Relaxed surfaces of InAlF4 (I4/mcm)

Miller indices refer to the conventional cell with roughly a = 5.1 Å, c = 12.8 Å. A slab's termination, or an adsorbate's site, needn't be the most stable one. Unless it was free, the lattice is the bulk crystal's, which may come from another functional.

A (001) slab (4 Al, 16 F and 4 In atoms), relaxed in r2SCAN with the first 6 atoms held:
24
Lattice="5.0726 0 0 0 5.0726 0 0 0 27.1017" pbc="T T F"
F 0 0 12.136
F 2.536 2.536 12.136
In 2.536 0 13.551
In 0 2.536 13.551
F 0 0 14.965
F 2.536 2.536 14.965
In 0 2.536 7.705
F 0 0 8.592
F 2.536 2.536 8.592
Al 0 0 10.359
F 3.565 1.028 10.379
F 1.007 1.529 10.35
Al 2.536 2.536 10.359
F 4.065 3.544 10.35
F 1.508 4.044 10.379
Al 0 0 16.743
F 4.044 1.508 16.722
Al 2.536 2.536 16.743
F 1.028 3.565 16.722
F 1.529 1.007 16.752
F 3.544 4.065 16.752
F 0 0 18.51
F 2.536 2.536 18.51
In 2.536 0 19.397

A (001) slab (4 Al, 16 F and 4 In atoms), relaxed in r2SCAN with the first 12 atoms held:
24
Lattice="5.0726 0 0 0 5.0726 0 0 0 25.6873" pbc="T T F"
Al 0 0 10.36
F 1.506 1.03 10.36
F 4.042 1.506 10.36
Al 2.536 2.536 10.36
F 1.03 3.566 10.36
F 3.566 4.042 10.36
F 0 0 12.136
F 2.536 2.536 12.136
In 2.536 0 13.551
In 0 2.536 13.551
F 0 0 14.965
F 2.536 2.536 14.965
In 2.536 0 7.252
In 0 2.536 7.252
F 0 0 8.559
F 2.536 2.536 8.559
F 3.585 1.049 16.665
F 1.049 1.488 16.665
F 4.024 3.585 16.665
F 1.488 4.024 16.665
Al 0 0 16.842
Al 2.536 2.536 16.842
F 0 0 18.542
F 2.536 2.536 18.542
